Relaxed structures from a DFT study of a Si dangling bond (backed by three O) near the interface of SiO2 on Si0.75Ge0.25(001) strained to Si

They can include metastable forms and reference structures, such as a clean host or a free molecule. Learned potentials proposed many of the starting structures, and made any amorphous part.

A reaction's end (Ge20H8O70Si113), relaxed in r2SCAN:
211
Lattice="10.8886 0 0 0 10.8886 0 0.5327 0.1803 30.2467" pbc="T T T"
O 8.339 2.706 0.249
O 2.824 8.198 0.155
Si 4.401 4.114 0.625
Si 1.665 7.104 0.595
Si 3.945 9.319 0.63
Si 1.274 1.285 0.719
Si 9.146 9.097 0.741
Si 7.258 1.561 0.753
Si 9.446 3.783 0.839
Si 7.453 7.377 0.759
Si 2.819 5.418 1.844
Si 5.586 8.206 1.945
Si 2.828 0.04 1.965
Si 5.683 2.765 2.038
Si 8.321 5.524 1.967
Si 0.099 8.201 1.963
Si 8.298 10.847 2.088
Si 0.058 2.625 2.185
Si 4.217 1.405 3.319
Si 1.51 4.082 3.325
Si 4.209 6.777 3.258
Si 1.472 9.554 3.339
Si 6.997 4.147 3.39
Si 9.703 6.806 3.374
Si 6.858 9.555 3.407
Si 9.62 1.28 3.511
Si 2.882 2.762 4.709
Ge 5.537 5.445 4.741
Si 2.873 8.173 4.651
Si 8.301 8.189 4.708
Si 8.313 2.755 4.773
Ge 0.143 5.417 4.763
Ge 0.128 10.822 4.837
Ge 5.511 10.914 4.785
Ge 1.523 1.397 6.147
Ge 1.539 6.839 6.131
Ge 6.948 6.84 6.142
Si 4.157 9.502 6.137
Ge 6.933 1.412 6.173
Si 4.194 4.08 6.156
Si 9.664 4.06 6.175
Si 9.613 9.479 6.189
Si 5.551 2.759 7.549
Si 2.871 5.448 7.54
Si 8.306 5.43 7.519
Si 5.546 8.194 7.524
Si 11.006 8.157 7.532
Si 2.847 10.875 7.529
Si 8.294 10.887 7.544
Si 11.017 2.726 7.554
Si 4.187 1.382 8.87
Si 9.64 1.371 8.916
Si 1.514 4.071 8.893
Si 6.951 4.085 8.9
Si 4.207 6.832 8.909
Si 9.653 6.792 8.881
Si 1.479 9.517 8.888
Si 6.917 9.536 8.893
Si 8.296 8.163 10.22
Si 2.883 2.74 10.27
Si 8.301 2.747 10.292
Ge 5.574 5.44 10.292
Ge 11.004 5.404 10.271
Si 2.851 8.202 10.275
Ge 5.526 10.911 10.269
Ge 10.996 10.862 10.297
Si 9.596 9.474 11.647
Ge 1.533 1.373 11.682
Ge 6.892 1.417 11.704
Si 4.219 4.069 11.695
Si 9.656 4.064 11.706
Ge 1.514 6.793 11.674
Ge 6.977 6.833 11.699
Si 4.165 9.569 11.683
Si 10.937 8.104 13.01
Si 5.555 8.238 12.999
Si 8.224 10.825 12.989
Si 11.038 2.72 13.051
Si 2.911 5.433 13.07
Si 8.335 5.432 13.099
Si 2.858 10.905 13.137
Si 5.537 2.782 13.164
Si 9.605 1.29 14.256
Si 1.418 9.432 14.319
Si 1.553 4.06 14.411
Si 4.265 6.889 14.374
Si 6.878 9.529 14.431
Si 6.976 4.136 14.507
Si 9.647 6.8 14.502
Si 4.184 1.419 14.564
Si 10.896 10.753 15.591
Si 8.372 2.652 15.709
Si 2.803 8.16 15.706
Ge 11.089 5.412 15.824
Ge 5.767 5.744 15.843
Si 8.271 8.22 15.805
Si 3.023 2.975 15.945
Ge 5.577 10.916 15.91
O 1.074 0.887 16.305
Si 10.078 3.615 16.988
Si 4.205 4.605 17.082
Si 1.812 6.578 17.13
Si 3.956 9.609 17.104
Si 9.418 9.756 17.1
Si 7.296 1.16 17.158
O 2.319 2.626 17.447
Si 0.812 2.005 17.451
Ge 6.938 7.183 17.5
O 3.026 5.608 17.654
O 8.368 10.905 17.656
H 3.026 10.536 17.808
O 5.015 3.977 18.346
H 9.653 3.984 18.35
O 1.106 7.22 18.449
O 9.994 8.971 18.422
O 6.796 2.006 18.462
Si 5.346 8.57 18.622
O 11.211 1.21 18.774
Si 6.316 3.41 19.109
O 7.548 4.473 19.135
O 9.592 6.423 19.195
Si 10.633 7.68 19.18
Si 8.01 6.026 19.371
O 5.937 9.871 19.458
O 4.78 7.538 19.778
Si 10.917 1.256 20.36
O 5.837 3.134 20.612
O 9.324 1.202 20.712
O 11.039 8.153 20.673
O 0.658 2.636 20.887
O 4.629 0.816 20.996
O 7.734 6.322 20.956
Si 5.63 10.439 20.951
O 0.688 10.798 20.993
O 3.243 3.009 21.229
Si 4.576 7.692 21.385
Si 4.696 2.369 21.458
O 1.572 5.006 21.642
Si 10.915 9.456 21.626
O 7.023 10.942 21.573
O 3.049 7.29 21.728
Si 8.584 0.279 21.834
Si 1.766 3.383 21.788
O 4.933 9.227 21.78
O 9.328 9.729 21.85
O 5.538 6.708 22.227
Si 7.027 6.111 22.403
Si 2.33 6.104 22.56
O 6.981 4.552 22.863
O 5.184 2.544 22.994
O 0.745 9.184 23.037
O 8.747 0.986 23.271
O 1.502 2.851 23.287
O 3.475 5.258 23.336
O 7.771 6.946 23.574
O 1.369 6.735 23.689
Si 6.191 3.504 23.826
H 1.972 3.239 24.032
Si 0.679 8.096 24.225
O 10.048 7.738 24.57
Si 8.093 1.216 24.722
O 7.181 2.551 24.674
O 5.338 4.374 24.895
Si 3.922 5.138 24.874
Si 8.596 7.19 24.942
O 7.229 10.783 25.142
O 2.746 4.232 25.541
O 1.395 8.675 25.536
O 4.042 6.591 25.55
O 9.32 1.487 25.741
O 8.728 5.777 25.744
O 7.904 8.302 25.901
O 5.43 8.843 25.935
O 2.885 10.761 26.035
Si 6.883 9.543 26.138
H 9.902 10.205 26.263
O 0.762 2.715 26.387
H 3.072 0.644 26.578
Si 4.546 7.676 26.643
H 9.826 9.536 26.566
Si 2.174 9.473 26.703
Si 2.043 3.583 26.838
Si 10.166 2.247 26.878
Si 8.98 5.186 27.23
O 9.364 3.608 27.26
O 3.264 8.41 27.3
O 3.14 2.598 27.523
O 5.306 4.157 27.645
O 6.93 10.177 27.639
O 5.411 6.84 27.745
O 1.664 4.774 27.85
O 10.207 6.032 27.905
O 1.183 9.958 27.891
O 5.371 1.445 27.968
O 10.384 1.184 28.088
O 7.616 5.375 28.071
Si 4.581 2.828 28.239
Si 6.029 5.458 28.323
Si 6.167 0.231 28.711
Si 0.594 5.541 28.788
Si 11.031 10.768 28.823
O 9.91 9.74 29.403
O 1.387 6.752 29.505
O 5.115 10.203 29.537
H 7.699 7.327 29.571
O 7.237 0.945 29.683
O 4.396 3.135 29.82
H 2.326 2.374 29.939
O 10.915 4.478 29.854
O 5.758 5.373 29.927
O 0.889 0.364 30.171

A reaction's end (Ge20H8O70Si113), relaxed in r2SCAN:
211
Lattice="10.8886 0 0 0 10.8886 0 0.5327 0.1803 30.2467" pbc="T T T"
O 2.852 8.219 0.141
O 8.341 2.734 0.259
Si 1.254 1.197 0.609
Si 4.409 4.177 0.619
Si 1.677 7.135 0.586
Si 3.978 9.322 0.654
Si 7.279 1.589 0.791
Si 9.461 3.8 0.843
Si 7.459 7.378 0.79
Si 9.113 9.123 0.779
Si 2.822 5.449 1.849
Si 2.823 0.045 1.941
Si 5.675 2.796 2.029
Si 8.332 5.527 1.988
Si 0.1 8.223 1.952
Si 5.601 8.207 1.972
Si 0.084 2.583 2.118
Si 8.297 10.871 2.137
Si 4.209 1.42 3.3
Si 1.51 4.066 3.289
Si 4.207 6.791 3.276
Si 1.478 9.563 3.335
Si 6.998 4.156 3.398
Si 9.715 6.822 3.375
Si 6.856 9.568 3.433
Si 9.647 1.302 3.516
Si 2.882 2.772 4.7
Ge 0.149 5.407 4.744
Ge 5.541 5.455 4.749
Si 2.872 8.186 4.659
Si 8.31 8.197 4.717
Ge 5.495 0.041 4.786
Si 8.323 2.767 4.773
Ge 0.14 10.832 4.84
Ge 1.532 1.406 6.15
Ge 1.54 6.833 6.124
Ge 6.954 6.848 6.148
Si 4.154 9.514 6.145
Ge 6.938 1.418 6.168
Si 4.196 4.084 6.155
Si 9.668 4.07 6.176
Si 9.623 9.488 6.192
Si 5.557 2.763 7.547
Si 8.311 5.437 7.524
Si 2.874 5.451 7.54
Si 5.549 8.203 7.526
Si 11.011 8.155 7.53
Si 2.849 10.883 7.538
Si 8.297 10.893 7.543
Si 11.02 2.732 7.554
Si 4.194 1.387 8.874
Si 9.643 1.375 8.916
Si 1.518 4.074 8.895
Si 6.955 4.089 8.902
Si 4.21 6.836 8.909
Si 9.658 6.796 8.885
Si 1.482 9.518 8.89
Si 6.922 9.54 8.895
Si 8.298 8.166 10.223
Si 2.887 2.743 10.273
Si 8.304 2.749 10.295
Ge 5.576 5.443 10.293
Ge 11.008 5.405 10.275
Si 2.855 8.203 10.278
Ge 5.529 10.913 10.273
Ge 10.997 10.862 10.297
Ge 1.537 1.373 11.682
Ge 6.896 1.417 11.706
Si 4.222 4.072 11.698
Si 9.66 4.065 11.71
Ge 1.518 6.793 11.678
Ge 6.98 6.833 11.702
Si 9.599 9.474 11.65
Si 4.17 9.569 11.688
Si 10.938 8.101 13.013
Si 5.559 8.236 13.005
Si 8.226 10.823 12.991
Si 11.042 2.717 13.056
Si 2.913 5.432 13.076
Si 8.337 5.431 13.103
Si 2.861 10.905 13.139
Si 5.54 2.783 13.165
Si 9.608 1.285 14.257
Si 1.421 9.428 14.32
Si 1.557 4.056 14.42
Si 4.269 6.885 14.381
Si 6.885 9.525 14.436
Si 6.98 4.132 14.51
Si 9.65 6.797 14.509
Si 4.187 1.421 14.565
Si 10.897 10.746 15.593
Si 8.379 2.649 15.71
Si 2.803 8.157 15.71
Ge 11.091 5.406 15.833
Ge 5.769 5.734 15.849
Si 8.276 8.216 15.816
Ge 5.583 10.919 15.906
Si 3.026 2.969 15.958
O 1.076 0.892 16.29
Si 10.081 3.607 17
Si 4.206 4.601 17.094
Si 1.811 6.577 17.14
Si 3.96 9.617 17.093
Si 9.423 9.753 17.113
Si 7.301 1.16 17.158
Si 0.814 1.988 17.456
O 2.32 2.613 17.458
Ge 6.941 7.169 17.506
O 3.026 5.606 17.66
O 8.371 10.904 17.658
H 3.033 10.54 17.803
O 5.017 3.982 18.363
H 9.643 3.979 18.357
O 9.993 8.97 18.439
O 6.801 2.011 18.457
O 1.102 7.218 18.457
Si 5.338 8.558 18.603
O 11.216 1.162 18.762
Si 6.317 3.405 19.122
O 7.546 4.473 19.167
O 9.588 6.422 19.21
Si 10.631 7.677 19.197
Si 8.008 6.027 19.398
O 5.954 9.834 19.455
O 4.723 7.531 19.736
Si 10.927 1.204 20.351
O 5.84 3.104 20.619
O 9.335 1.144 20.703
O 11.036 8.138 20.693
O 0.665 2.586 20.87
O 4.664 0.77 21.005
O 7.738 6.33 20.985
Si 5.652 10.386 20.955
O 0.716 10.764 21
O 3.251 2.931 21.241
Si 4.532 7.66 21.345
Si 4.714 2.321 21.468
O 1.604 4.955 21.541
O 7.05 10.86 21.584
O 3.001 7.283 21.699
Si 10.954 9.432 21.666
Si 1.773 3.342 21.76
O 4.934 9.177 21.77
Si 8.602 0.25 21.853
O 9.377 9.721 21.931
O 5.474 6.632 22.15
Si 6.973 6.1 22.403
Si 2.29 6.067 22.496
O 6.96 4.541 22.865
O 5.206 2.497 23.003
O 0.816 9.146 23.059
O 8.724 1.024 23.26
O 1.483 2.871 23.277
O 3.438 5.258 23.309
O 1.246 6.628 23.578
O 7.601 6.963 23.619
Si 6.178 3.494 23.835
H 1.919 3.312 24.013
Si 0.625 7.994 24.189
O 9.943 7.744 24.378
Si 8.099 1.242 24.725
O 7.186 2.581 24.706
Si 3.894 5.163 24.844
O 5.285 4.353 24.88
Si 8.539 7.222 24.912
O 7.215 10.82 25.141
O 2.693 4.302 25.532
O 4.078 6.623 25.494
O 1.292 8.367 25.58
O 9.34 1.485 25.732
O 8.723 5.823 25.728
H 2.405 10.488 25.715
O 7.932 8.365 25.901
O 5.42 8.902 25.967
Si 6.889 9.581 26.143
O 0.779 2.709 26.444
Si 4.506 7.713 26.619
Si 1.999 9.426 26.644
Si 2.056 3.612 26.841
Si 10.154 2.261 26.886
O 9.352 3.638 27.226
Si 8.993 5.227 27.209
O 3.194 8.424 27.229
O 3.226 2.665 27.467
H 3.163 0.818 27.601
O 5.386 4.203 27.642
O 0.735 9.786 27.638
O 6.962 10.226 27.641
O 5.376 6.884 27.734
O 1.696 4.772 27.891
O 10.244 6.047 27.867
O 5.427 1.502 28.037
O 2.953 10.853 28.004
O 10.313 1.206 28.111
O 7.644 5.468 28.069
Si 4.636 2.902 28.241
Si 6.055 5.532 28.32
H 3.744 10.524 28.455
Si 6.233 0.266 28.738
Si 0.609 5.57 28.782
Si 10.912 10.712 28.752
O 9.767 9.783 29.445
O 1.403 6.783 29.497
O 5.157 10.212 29.538
H 7.709 7.359 29.598
O 7.293 0.936 29.73
H 2.321 2.292 29.84
O 4.368 3.225 29.804
O 10.902 4.53 29.856
O 5.777 5.432 29.924
O 0.911 0.244 30.052

A reaction's end (Ge20H8O70Si113), relaxed in r2SCAN:
211
Lattice="10.8886 0 0 0 10.8886 0 0.5327 0.1803 30.2467" pbc="T T T"
O 8.328 2.698 0.25
O 2.815 8.19 0.156
Si 4.396 4.111 0.636
Si 1.658 7.094 0.598
Si 3.937 9.31 0.631
Si 1.272 1.262 0.709
Si 7.249 1.555 0.762
Si 9.441 3.769 0.84
Si 7.447 7.366 0.764
Si 9.132 9.092 0.754
Si 2.812 5.412 1.85
Si 5.579 8.196 1.946
Si 2.825 0.032 1.969
Si 5.676 2.759 2.046
Si 8.319 5.514 1.968
Si 0.092 8.195 1.965
Si 8.287 10.842 2.1
Si 0.049 2.6 2.178
Si 4.211 1.397 3.324
Si 1.501 4.065 3.319
Si 4.202 6.771 3.263
Si 1.467 9.546 3.341
Si 6.994 4.141 3.393
Si 9.698 6.798 3.375
Si 6.848 9.545 3.412
Si 9.613 1.271 3.52
Si 2.875 2.755 4.71
Ge 5.533 5.44 4.743
Si 2.867 8.168 4.654
Si 8.296 8.181 4.71
Si 8.308 2.75 4.777
Ge 0.138 5.405 4.76
Ge 0.123 10.814 4.841
Ge 5.504 10.906 4.79
Ge 1.518 1.391 6.149
Ge 1.533 6.83 6.129
Ge 6.943 6.834 6.144
Si 4.151 9.496 6.141
Ge 6.928 1.405 6.175
Si 4.189 4.074 6.156
Si 9.659 4.054 6.178
Si 9.608 9.472 6.19
Si 5.546 2.754 7.549
Si 2.868 5.443 7.54
Si 8.302 5.426 7.521
Si 11.002 8.149 7.531
Si 5.542 8.19 7.526
Si 2.842 10.87 7.532
Si 8.291 10.882 7.545
Si 11.013 2.721 7.556
Si 4.183 1.378 8.871
Si 9.636 1.367 8.916
Si 1.511 4.066 8.893
Si 6.947 4.081 8.9
Si 4.203 6.827 8.909
Si 9.65 6.788 8.882
Si 1.475 9.512 8.887
Si 6.914 9.532 8.893
Si 8.294 8.161 10.22
Si 2.88 2.737 10.271
Si 8.298 2.744 10.291
Ge 5.572 5.437 10.292
Ge 11.002 5.401 10.271
Si 2.849 8.198 10.273
Ge 5.523 10.908 10.269
Ge 10.993 10.858 10.297
Si 9.593 9.472 11.647
Ge 1.53 1.37 11.681
Ge 6.889 1.415 11.703
Si 4.217 4.066 11.694
Si 9.653 4.062 11.704
Ge 1.512 6.791 11.672
Ge 6.975 6.831 11.698
Si 4.163 9.566 11.681
Si 11.035 2.718 13.049
Si 10.936 8.104 13.007
Si 5.554 8.238 12.997
Si 8.221 10.824 12.989
Si 2.91 5.433 13.068
Si 8.334 5.431 13.097
Si 2.857 10.904 13.135
Si 5.535 2.781 13.163
Si 9.601 1.291 14.255
Si 1.417 9.432 14.316
Si 1.551 4.059 14.406
Si 4.267 6.888 14.37
Si 6.874 9.531 14.432
Si 6.975 4.136 14.505
Si 9.646 6.801 14.498
Si 4.183 1.418 14.563
Si 10.896 10.755 15.587
Si 8.369 2.653 15.708
Si 2.805 8.161 15.7
Ge 11.089 5.413 15.817
Ge 5.771 5.747 15.84
Si 8.272 8.224 15.8
Si 3.024 2.977 15.94
Ge 5.574 10.917 15.915
O 1.075 0.891 16.298
Si 10.077 3.619 16.982
Si 4.208 4.606 17.075
Si 1.815 6.576 17.12
Si 3.954 9.606 17.106
Si 9.417 9.762 17.094
Si 7.294 1.165 17.164
Si 0.813 2.01 17.442
O 2.32 2.63 17.442
Ge 6.944 7.185 17.497
O 3.029 5.609 17.648
O 8.369 10.909 17.654
H 3.022 10.53 17.81
O 5.02 3.976 18.336
H 9.655 3.986 18.346
O 1.11 7.222 18.436
O 9.995 8.972 18.411
O 6.803 2.012 18.472
Si 5.355 8.571 18.618
O 11.208 1.219 18.765
Si 6.321 3.421 19.11
O 7.553 4.484 19.134
O 9.598 6.425 19.189
Si 10.637 7.682 19.166
Si 8.016 6.035 19.376
O 5.951 9.879 19.439
O 4.809 7.54 19.785
Si 10.93 1.273 20.353
O 5.839 3.169 20.615
O 9.34 1.23 20.721
O 11.048 8.16 20.655
O 0.683 2.651 20.868
Si 5.647 10.458 20.929
O 4.654 0.84 20.963
O 7.751 6.331 20.964
O 0.697 10.809 20.978
O 3.256 3.007 21.277
Si 4.604 7.71 21.391
Si 4.718 2.38 21.467
O 1.603 5.026 21.621
Si 10.918 9.465 21.602
O 7.037 10.963 21.551
O 3.079 7.306 21.735
Si 8.595 0.293 21.827
Si 1.771 3.402 21.791
O 4.95 9.252 21.766
O 9.333 9.74 21.822
O 5.568 6.743 22.25
Si 7.056 6.141 22.422
Si 2.354 6.115 22.555
O 7.002 4.585 22.891
O 5.236 2.541 22.995
O 0.743 9.187 23.009
H 3.001 10.991 22.973
O 8.748 0.975 23.276
O 1.447 2.906 23.29
O 3.489 5.265 23.343
O 7.812 6.986 23.582
H 3.068 0.273 23.692
O 1.383 6.743 23.677
Si 6.22 3.516 23.838
H 1.932 3.271 24.037
Si 0.71 8.113 24.208
O 10.093 7.759 24.611
Si 8.094 1.21 24.726
O 7.222 2.574 24.686
O 5.341 4.364 24.904
Si 3.925 5.128 24.882
Si 8.629 7.231 24.96
O 7.187 10.804 25.138
O 2.745 4.215 25.539
O 1.47 8.727 25.474
O 4.038 6.574 25.575
O 9.323 1.425 25.756
O 8.722 5.812 25.757
O 7.965 8.374 25.906
O 5.449 8.815 25.941
Si 6.882 9.558 26.141
O 2.93 10.8 26.158
O 0.759 2.692 26.389
H 3.029 0.688 26.717
Si 4.544 7.668 26.659
Si 2.178 9.481 26.709
Si 2.034 3.571 26.836
Si 10.158 2.226 26.874
O 9.357 3.599 27.222
Si 8.973 5.179 27.226
O 3.258 8.407 27.308
O 3.127 2.591 27.537
O 6.92 10.19 27.642
O 5.283 4.161 27.654
O 1.651 4.768 27.839
O 5.408 6.84 27.767
O 1.079 9.909 27.823
O 10.196 6.016 27.918
O 5.363 1.452 27.983
O 10.366 1.18 28.102
O 7.607 5.352 28.07
Si 4.568 2.83 28.252
Si 6.024 5.452 28.334
Si 6.154 0.232 28.719
Si 0.587 5.526 28.791
Si 11.008 10.75 28.814
O 9.881 9.749 29.42
O 1.382 6.735 29.51
O 5.101 10.197 29.536
H 7.698 7.321 29.574
O 7.223 0.935 29.698
O 4.382 3.137 29.831
H 2.319 2.374 29.948
O 10.916 4.456 29.855
O 5.763 5.364 29.939
O 0.938 0.323 30.127

A reaction's end (Ge20H8O70Si113), relaxed in HSE06:
211
Lattice="10.8886 0 0 0 10.8886 0 0.5327 0.1803 30.2467" pbc="T T T"
O 2.831 8.195 0.188
O 8.329 2.718 0.276
Si 4.41 4.125 0.644
Si 1.67 7.105 0.623
Si 1.295 1.264 0.709
Si 3.95 9.317 0.654
Si 7.253 1.572 0.775
Si 7.473 7.386 0.785
Si 9.163 9.116 0.758
Si 9.449 3.782 0.853
Si 2.827 5.421 1.863
Si 2.83 0.034 1.986
Si 8.332 5.527 1.986
Si 0.106 8.208 1.984
Si 5.596 8.203 1.959
Si 5.683 2.772 2.059
Si 8.297 10.854 2.102
Si 0.059 2.598 2.174
Si 4.218 1.405 3.33
Si 1.511 4.065 3.317
Si 4.214 6.779 3.271
Si 7.003 4.152 3.402
Si 9.709 6.81 3.386
Si 1.478 9.553 3.358
Si 6.864 9.553 3.415
Si 9.62 1.281 3.522
Si 2.882 2.761 4.713
Si 2.88 8.173 4.661
Si 8.305 8.19 4.714
Si 8.317 2.759 4.779
Ge 0.15 5.406 4.759
Ge 5.54 5.447 4.75
Ge 0.128 10.823 4.846
Ge 5.514 10.913 4.79
Ge 1.543 6.831 6.13
Ge 6.951 6.842 6.148
Si 4.16 9.502 6.143
Ge 1.525 1.398 6.153
Ge 6.937 1.412 6.175
Si 4.195 4.078 6.159
Si 9.667 4.06 6.178
Si 9.614 9.478 6.194
Si 5.552 2.758 7.547
Si 2.874 5.445 7.541
Si 8.309 5.429 7.519
Si 5.547 8.196 7.528
Si 11.008 8.152 7.527
Si 2.85 10.873 7.53
Si 8.296 10.886 7.544
Si 11.017 2.727 7.557
Si 4.189 1.382 8.866
Si 9.639 1.371 8.912
Si 1.517 4.07 8.889
Si 6.953 4.083 8.893
Si 4.206 6.832 8.906
Si 9.654 6.792 8.875
Si 1.48 9.512 8.88
Si 6.92 9.536 8.89
Si 8.298 8.162 10.211
Si 2.885 2.739 10.261
Si 8.3 2.745 10.284
Ge 5.575 5.438 10.282
Ge 11.005 5.405 10.265
Si 2.849 8.2 10.267
Ge 5.528 10.911 10.264
Ge 10.996 10.857 10.286
Si 9.596 9.471 11.636
Ge 1.535 1.369 11.667
Ge 6.893 1.416 11.701
Si 4.219 4.067 11.683
Si 9.654 4.064 11.692
Ge 1.513 6.794 11.67
Ge 6.976 6.833 11.687
Si 4.161 9.568 11.671
Si 11.036 2.718 13.029
Si 10.934 8.108 13.002
Si 5.55 8.236 12.98
Si 8.228 10.818 12.979
Si 2.913 5.43 13.056
Si 8.333 5.429 13.082
Si 2.857 10.902 13.123
Si 5.531 2.782 13.153
Si 9.613 1.289 14.236
Si 1.419 9.436 14.309
Si 1.55 4.053 14.385
Si 4.264 6.888 14.356
Si 6.87 9.524 14.411
Si 4.177 1.417 14.548
Si 6.973 4.136 14.486
Si 9.637 6.8 14.483
Si 10.889 10.75 15.577
Si 8.37 2.648 15.673
Si 2.804 8.158 15.688
Ge 11.086 5.407 15.788
Ge 5.765 5.743 15.825
Si 8.246 8.206 15.785
Si 3.009 2.971 15.924
Ge 5.573 10.912 15.889
O 1.049 0.856 16.346
Si 10.067 3.615 16.952
Si 7.295 1.163 17.126
Si 4.196 4.599 17.054
Si 1.808 6.569 17.097
Si 3.956 9.608 17.088
Si 9.394 9.746 17.058
Si 0.799 2.012 17.449
O 2.303 2.629 17.421
Ge 6.923 7.176 17.496
O 3.02 5.603 17.624
O 8.364 10.906 17.618
H 3.025 10.535 17.784
O 5.015 3.976 18.314
H 9.624 4.001 18.302
O 6.802 2.019 18.423
O 1.087 7.207 18.408
O 9.98 8.954 18.37
Si 5.334 8.571 18.616
O 11.211 1.278 18.809
Si 6.31 3.41 19.083
O 7.536 4.476 19.137
Si 10.617 7.671 19.132
O 9.578 6.418 19.175
Si 8 6.025 19.375
O 5.931 9.864 19.454
O 4.761 7.551 19.775
Si 10.911 1.266 20.387
O 5.82 3.123 20.578
O 11.025 8.157 20.618
O 9.324 1.202 20.745
Si 5.637 10.431 20.946
O 4.637 0.805 20.995
O 0.646 2.619 20.98
O 7.749 6.32 20.964
O 0.683 10.794 20.99
O 3.237 2.97 21.232
Si 4.703 2.357 21.445
Si 4.581 7.699 21.382
O 1.618 5.012 21.598
Si 10.904 9.439 21.585
O 7.03 10.925 21.564
O 3.058 7.305 21.743
Si 1.787 3.401 21.794
O 4.937 9.23 21.783
O 9.331 9.72 21.845
Si 8.583 0.267 21.854
O 5.55 6.719 22.212
Si 7.035 6.125 22.412
Si 2.339 6.107 22.548
O 6.97 4.569 22.868
O 5.195 2.547 22.972
O 0.764 9.136 22.978
O 8.728 0.951 23.297
O 1.555 2.967 23.337
O 3.47 5.276 23.35
O 1.317 6.692 23.641
O 7.762 6.959 23.594
Si 6.187 3.507 23.819
H 1.162 10.794 23.913
H 1.992 3.452 24.047
H 1.15 1.398 24.214
Si 0.673 8.065 24.192
O 1.035 0.533 24.626
O 10.04 7.771 24.553
Si 8.075 1.216 24.744
O 7.182 2.56 24.652
O 5.317 4.35 24.89
Si 3.921 5.143 24.887
Si 8.594 7.23 24.957
O 7.173 10.813 25.167
O 2.727 4.261 25.55
O 1.448 8.639 25.459
O 4.082 6.59 25.555
O 9.271 1.492 25.78
O 8.733 5.832 25.773
O 7.932 8.376 25.897
O 5.423 8.848 25.993
Si 6.87 9.571 26.17
H 2.956 10.585 26.193
O 0.737 2.768 26.409
Si 4.536 7.666 26.678
Si 2.171 9.45 26.664
Si 10.151 2.257 26.883
Si 2.031 3.612 26.86
Si 8.978 5.206 27.248
O 9.348 3.627 27.255
O 3.221 8.358 27.308
O 3.126 2.663 27.565
O 5.324 4.158 27.668
O 6.922 10.203 27.667
O 5.397 6.835 27.778
O 1.073 9.935 27.754
O 1.65 4.819 27.851
O 10.195 6.045 27.94
O 5.354 1.458 28.002
O 10.37 1.196 28.092
O 7.614 5.399 28.083
Si 4.57 2.844 28.26
Si 6.032 5.459 28.348
Si 6.152 0.25 28.74
Si 0.586 5.555 28.811
Si 11.038 10.769 28.781
O 9.931 9.767 29.429
O 1.377 6.752 29.548
H 7.722 7.328 29.6
O 5.118 10.208 29.568
O 7.22 0.959 29.714
O 4.404 3.155 29.841
O 10.916 4.481 29.87
H 2.381 2.404 30
O 5.774 5.377 29.952
O 1 0.345 30.071
